Relaxed crystal structures

ScGaO2 (P-3m1), relaxed in r2SCAN:
{"group": "P-3m1", "cell": {"a": 3.296, "c": 12.744}, "sites": [["Sc", "2d", "1/3", "2/3", 0.1982], ["Ga", "2d", "1/3", "2/3", 0.5599], ["O", "2c", 0, 0, 0.1437], ["O", "2d", "1/3", "2/3", 0.6994]]}

ScGaO2 (R3m), relaxed in r2SCAN:
{"group": "R3m", "cell": {"a": 3.167, "c": 20.48}, "sites": [["Sc", "3a", 0, 0, 0.5], ["Ga", "3a", 0, 0, 0.0282], ["O", "3a", 0, 0, 0.2059], ["O", "3a", 0, 0, 0.7665]]}

ScGaO2 (P21/m), relaxed in r2SCAN:
{"group": "P2_1/m", "cell": {"a": 5.429, "b": 3.147, "c": 7.03, "beta": 101.78}, "sites": [["Sc", "2e", 0.7649, 0.25, 0.0423], ["Ga", "2e", 0.2908, 0.25, 0.3766], ["O", "2e", 0.428, 0.25, 0.1396], ["O", "2e", 0.005, 0.25, 0.8343]]}

ScGaO2 (Cmcm), relaxed in r2SCAN:
{"group": "Cmcm", "cell": {"a": 3.828, "b": 16.908, "c": 3.31}, "sites": [["Ga", "4c", 0, 0.0556, 0.25], ["O", "4c", 0, 0.6068, 0.25], ["Sc", "4c", 0, 0.311, 0.25], ["O", "4c", 0, 0.7735, 0.25]]}

ScGaO2 (P-3), relaxed in r2SCAN:
{"group": "P-3", "cell": {"a": 5.284, "c": 38.414}, "sites": [["Sc", "2d", "1/3", "2/3", 0.0082], ["Sc", "2c", 0, 0, 0.054], ["Sc", "2d", "2/3", "1/3", 0.0704], ["Sc", "2d", "1/3", "2/3", 0.1164], ["Sc", "2c", 0, 0, 0.1326], ["Sc", "2d", "2/3", "1/3", 0.1784], ["Sc", "2d", "1/3", "2/3", 0.1951], ["Sc", "2c", 0, 0, 0.2384], ["Sc", "2d", "2/3", "1/3", 0.2583], ["Ga", "2d", "1/3", "2/3", 0.3042], ["Ga", "2c", 0, 0, 0.3108], ["O", "6g", 0.3668, 0.3332, 0.0311], ["O", "6g", 0.3, 0, 0.0933], ["O", "6g", 0.0346, 0.6682, 0.1557], ["O", "6g", 0.9636, 0.3329, 0.2175], ["O", "6g", 0.6846, -0.021, 0.2788], ["O", "6g", 0.6596, 0.7108, 0.3359], ["Ga", "6g", 0.6916, 0.6471, 0.3811], ["Ga", "2d", "1/3", "2/3", 0.4267], ["Ga", "6g", 0.7231, 0.6634, 0.47]]}

ScGaO2 (P21/m), relaxed in r2SCAN:
{"group": "P2_1/m", "cell": {"a": 51.123, "b": 3.207, "c": 6.1, "beta": 101.92}, "sites": [["Sc", "2e", 0.0233, 0.75, 0.6788], ["Sc", "2e", 0.1064, 0.75, 0.2918], ["Sc", "2e", 0.0421, 0.25, 0.2023], ["Sc", "2e", 0.0879, 0.25, 0.7673], ["O", "2e", 0.023, 0.25, 0.8895], ["O", "2e", 0.1072, 0.25, 0.0801], ["O", "2e", 0.0194, 0.25, 0.4326], ["O", "2e", 0.1105, 0.25, 0.5361], ["O", "2e", 0.0647, 0.75, 0.2444], ["O", "2e", 0.0652, 0.75, 0.7242], ["Sc", "2e", 0.1536, 0.25, 0.6439], ["Sc", "2e", 0.2331, 0.25, 0.2539], ["Sc", "2e", 0.1705, 0.75, 0.1647], ["Ga", "2e", 0.2163, 0.75, 0.7376], ["O", "2e", 0.1525, 0.75, 0.8502], ["O", "2e", 0.233, 0.75, 0.0385], ["O", "2e", 0.149, 0.75, 0.4015], ["O", "2e", 0.2365, 0.75, 0.5126], ["O", "2e", 0.1924, 0.25, 0.2124], ["O", "2e", 0.1964, 0.25, 0.6985], ["Sc", "2e", 0.2794, 0.75, 0.6286], ["Sc", "2e", 0.3549, 0.75, 0.2311], ["Ga", "2e", 0.2948, 0.25, 0.1411], ["Ga", "2e", 0.3401, 0.25, 0.7168], ["O", "2e", 0.279, 0.25, 0.8403], ["O", "2e", 0.3552, 0.25, 0.0194], ["O", "2e", 0.2756, 0.25, 0.3714], ["O", "2e", 0.358, 0.25, 0.4788], ["O", "2e", 0.314, 0.75, 0.1819], ["O", "2e", 0.3208, 0.75, 0.6769], ["Ga", "2e", 0.4236, 0.25, 0.262], ["Ga", "2e", 0.4009, 0.25, 0.5867], ["Ga", "2e", 0.4649, 0.75, 0.4544], ["Ga", "2e", 0.4217, 0.75, 0.9147], ["Ga", "2e", 0.4922, 0.25, 0.2151], ["Ga", "2e", 0.4616, 0.25, 0.8266]]}

ScGaO2 (P-1), relaxed in r2SCAN:
{"group": "P-1", "cell": {"a": 5.25, "b": 5.258, "c": 38.719, "alpha": 89.79, "beta": 89.18, "gamma": 119.88}, "sites": [["Sc", "2i", 0.3322, 0.6662, 0.0081], ["Sc", "2i", -0.0084, -0.0058, 0.0539], ["Sc", "2i", 0.6554, 0.3263, 0.0701], ["Sc", "2i", 0.3148, 0.6543, 0.116], ["Sc", "2i", -0.0207, -0.0133, 0.1321], ["Sc", "2i", 0.6387, 0.3148, 0.178], ["Sc", "2i", 0.3025, 0.6468, 0.1943], ["Sc", "2i", -0.0381, -0.025, 0.2391], ["Sc", "2i", 0.6262, 0.3071, 0.2566], ["Ga", "2i", 0.2858, 0.6366, 0.2985], ["Ga", "2i", -0.0483, -0.0319, 0.3143], ["O", "2i", 0.3613, 0.33, 0.031], ["O", "2i", 0.6617, 0.03, 0.031], ["O", "2i", 0.9616, 0.6301, 0.031], ["O", "2i", 0.2858, -0.0096, 0.093], ["O", "2i", -0.0146, 0.2907, 0.093], ["O", "2i", 0.6853, 0.6903, 0.093], ["O", "2i", 0.0089, 0.6514, 0.1551], ["O", "2i", 0.3078, 0.3501, 0.1551], ["O", "2i", 0.6089, 0.9501, 0.1551], ["O", "2i", 0.9312, 0.3115, 0.217], ["O", "2i", 0.6319, 0.609, 0.217], ["O", "2i", 0.3347, 0.0125, 0.2171], ["O", "2i", 0.6465, 0.9547, 0.2782], ["O", "2i", -0.0279, 0.6775, 0.278], ["O", "2i", 0.2499, 0.2821, 0.2781], ["O", "2i", 0.5906, 0.6362, 0.3352], ["O", "2i", 0.2765, 0.9337, 0.3346], ["O", "2i", -0.0222, 0.3232, 0.335], ["Ga", "2i", 0.6094, 0.2931, 0.3554], ["Ga", "2i", 0.2814, 0.6253, 0.3701], ["Ga", "2i", 0.6011, 0.2432, 0.4198], ["Ga", "2i", -0.0411, 0.0399, 0.4375], ["Ga", "2i", 0.1605, 0.6718, 0.4322], ["Ga", "2i", 0.7807, 0.0636, 0.5028], ["Ga", "2i", 0.4648, 0.5068, 0.4673]]}

ScGaO2 (P-1), relaxed in r2SCAN:
{"group": "P-1", "cell": {"a": 5.297, "b": 5.382, "c": 13.981, "alpha": 76.17, "beta": 94.14, "gamma": 121.12}, "sites": [["Sc", "2i", 0.3291, 0.6449, 0.0252], ["Sc", "2i", 0.9781, 0.897, 0.1547], ["Sc", "2i", 0.6419, 0.192, 0.1964], ["O", "2i", 0.3574, 0.2708, 0.0871], ["O", "2i", 0.6515, 0.9691, 0.0895], ["O", "2i", 0.9502, 0.5796, 0.0857], ["O", "2i", 0.2572, 0.7997, 0.2635], ["O", "2i", 0.9864, 0.1543, 0.2491], ["O", "2i", 0.6512, 0.5, 0.2693], ["Ga", "2i", 0.28, 0.434, 0.3126], ["Ga", "2i", 0.9356, 0.5881, 0.3784], ["Ga", "2i", 0.1993, 0.2664, 0.4927]]}

ScGaO2 (P21/c), relaxed in r2SCAN:
{"group": "P2_1/c", "cell": {"a": 35, "b": 5.343, "c": 5.644, "beta": 88.78}, "sites": [["O", "4e", 0.0222, 0.8502, 0.3364], ["Sc", "4e", 0.0319, 0.0002, 0.6919], ["O", "4e", 0.0554, 0.2988, 0.4652], ["Sc", "4e", 0.0787, -0.0006, 0.2385], ["O", "4e", 0.0884, 0.8505, 0.5941], ["O", "4e", 0.1329, 0.3523, 0.7658], ["Sc", "4e", 0.1425, 0.4984, 0.1227], ["O", "4e", 0.1663, 0.7989, 0.8953], ["Sc", "4e", 0.1897, 0.5023, 0.6694], ["O", "4e", 0.1984, 0.3502, 0.0265], ["O", "4e", 0.2446, 0.8502, 0.2025], ["Sc", "4e", 0.2532, 0.018, 0.5583], ["O", "4e", 0.2729, 0.3273, 0.3599], ["Ga", "4e", 0.2956, -0.0379, 0.0874], ["O", "4e", 0.3087, 0.8548, 0.4471], ["O", "4e", 0.3413, 0.3569, 0.6246], ["Ga", "4e", 0.3531, 0.4319, 0.9449], ["Ga", "4e", 0.419, 0.5325, 0.0107], ["Ga", "4e", 0.4614, 0.2155, -0.2102], ["Ga", "4e", 0.468, 0.7913, 0.213]]}

ScGaO2 (P21/c), relaxed in r2SCAN:
{"group": "P2_1/c", "cell": {"a": 14.448, "b": 5.326, "c": 5.604, "beta": 82.48}, "sites": [["O", "4e", 0.0559, 0.8426, 0.3252], ["Sc", "4e", 0.0771, 0.011, 0.6703], ["O", "4e", 0.1321, 0.2995, 0.4318], ["Sc", "4e", 0.1915, -0.0133, 0.1793], ["O", "4e", 0.2227, 0.863, 0.5332], ["O", "4e", 0.3148, 0.3422, 0.6851], ["Ga", "4e", 0.3413, 0.4482, 0.9968], ["Ga", "4e", 0.4821, 0.7587, 0.9966]]}

ScGaO2 (P21/c), relaxed in r2SCAN:
{"group": "P2_1/c", "cell": {"a": 15.441, "b": 5.242, "c": 5.529, "beta": 93.58}, "sites": [["O", "4e", 0.0525, 0.8474, 0.3512], ["Sc", "4e", 0.0718, 0.0089, 0.7097], ["O", "4e", 0.1256, 0.2997, 0.4991], ["Sc", "4e", 0.1823, 0.9925, 0.2804], ["O", "4e", 0.2083, 0.862, 0.6492], ["O", "4e", 0.2994, 0.3425, 0.8509], ["Ga", "4e", 0.3192, 0.457, 0.1778], ["Ga", "4e", 0.4638, 0.6374, 0.2875]]}

ScGa2O2 (P21/c), relaxed in r2SCAN:
{"group": "P2_1/c", "cell": {"a": 19.835, "b": 5.409, "c": 5.649, "beta": 93.39}, "sites": [["O", "4e", 0.0402, 0.8412, 0.3527], ["Sc", "4e", 0.0556, 0.0111, 0.708], ["O", "4e", 0.0941, 0.2995, 0.4963], ["Sc", "4e", 0.1367, 0.9851, 0.2692], ["O", "4e", 0.1593, 0.8627, 0.6399], ["O", "4e", 0.2246, 0.3397, 0.8398], ["Ga", "4e", 0.2423, 0.4424, 0.1609], ["Ga", "4e", 0.3578, 0.5557, 0.2558], ["Ga", "4e", 0.4261, 0.2433, 0.0282], ["Ga", "4e", 0.4497, 0.7586, 0.5181]]}

ScGaO2 (C2/m), relaxed in r2SCAN:
{"group": "C2/m", "cell": {"a": 12.643, "b": 3.191, "c": 30.918, "beta": 90.13}, "sites": [["Sc", "4i", 0.0181, 0, 0.3396], ["Sc", "4i", 0.2736, 0, 0.1886], ["Sc", "4i", 0.3059, 0, 0.3868], ["Sc", "4i", 0.3159, 0, 0.2888], ["Sc", "4i", 0.3946, 0, 0.7465], ["Sc", "4i", 0.4069, 0, 0.5719], ["Ga", "4i", 0.0025, 0, 0.1656], ["Ga", "4i", 0.0224, 0, 0.0875], ["Ga", "4i", 0.1225, 0, 0.521], ["Ga", "4i", 0.2305, 0, 0.9133], ["Ga", "4i", 0.3828, 0, 0.9653], ["Ga", "4i", 0.3916, 0, 0.0437], ["O", "4i", 0.0103, 0, 0.4537], ["O", "4i", 0.113, 0, 0.2051], ["O", "4i", 0.1437, 0, 0.3847], ["O", "4i", 0.1497, 0, 0.2915], ["O", "4i", 0.1755, 0, 0.6677], ["O", "4i", 0.2052, 0, 0.5736], ["O", "4i", 0.2178, 0, 0.7623], ["O", "4i", 0.237, 0, 0.8544], ["O", "4i", 0.3471, 0, 0.5057], ["O", "4i", 0.4373, 0, 0.1843], ["O", "4i", 0.4715, 0, 0.3769], ["O", "4i", 0.4764, 0, 0.2896]]}
